Relaxed point defects in Mo3Si4Ge2 (I4/mmm)

Each is one defect in a periodic cell, named by the atoms that it adds and removes. Nearby atoms may have rearranged, and its site needn't be the most stable one. Unless it was free, the lattice is the bulk crystal's, which may come from another functional.

One interstitial H atom (Ge8HMo12Si16), relaxed in r2SCAN with the lattice free:
37
Lattice="-6.4998 -0.0007 0.0011 -0.0007 -6.5049 -0.0011 -1.6268 1.628 11.9416" pbc="T T T"
Si -4.879 -4.901 1.265
Si -1.616 -4.901 1.264
Si -4.878 -1.649 1.263
Si -1.616 -1.648 1.262
Si -6.498 -3.276 2.569
Si -3.247 -3.276 2.569
Si -6.497 -0.023 2.57
Si -3.247 -0.023 2.57
Mo -4.873 -4.901 3.855
Mo -1.623 -4.902 3.856
Mo -4.874 -1.652 3.855
Mo -1.622 -1.65 3.857
Ge -6.495 -3.278 5.181
Ge -3.252 -3.277 5.18
Ge -6.498 -0.025 5.181
Ge -3.249 -0.025 5.18
Ge -4.874 -4.904 6.677
Ge -1.625 -4.892 6.664
Ge -1.624 -1.66 6.664
Ge -4.874 -1.65 6.678
Mo -6.498 -3.275 8.025
Mo -3.251 -3.275 8.025
Mo -6.49 -0.023 8.02
Mo -3.259 -0.022 8.02
H -1.624 -0.021 8.878
Si -4.874 -4.901 9.308
Si -1.624 -4.764 9.344
Si -1.624 -1.783 9.345
Si -4.874 -1.647 9.309
Si -3.289 -3.273 10.65
Si -6.473 -0.021 10.645
Si -3.274 -0.021 10.644
Si -6.458 -3.273 10.65
Mo -4.874 -1.646 11.914
Mo -1.624 -1.649 11.902
Mo -4.874 1.603 11.915
Mo -1.624 1.608 11.903
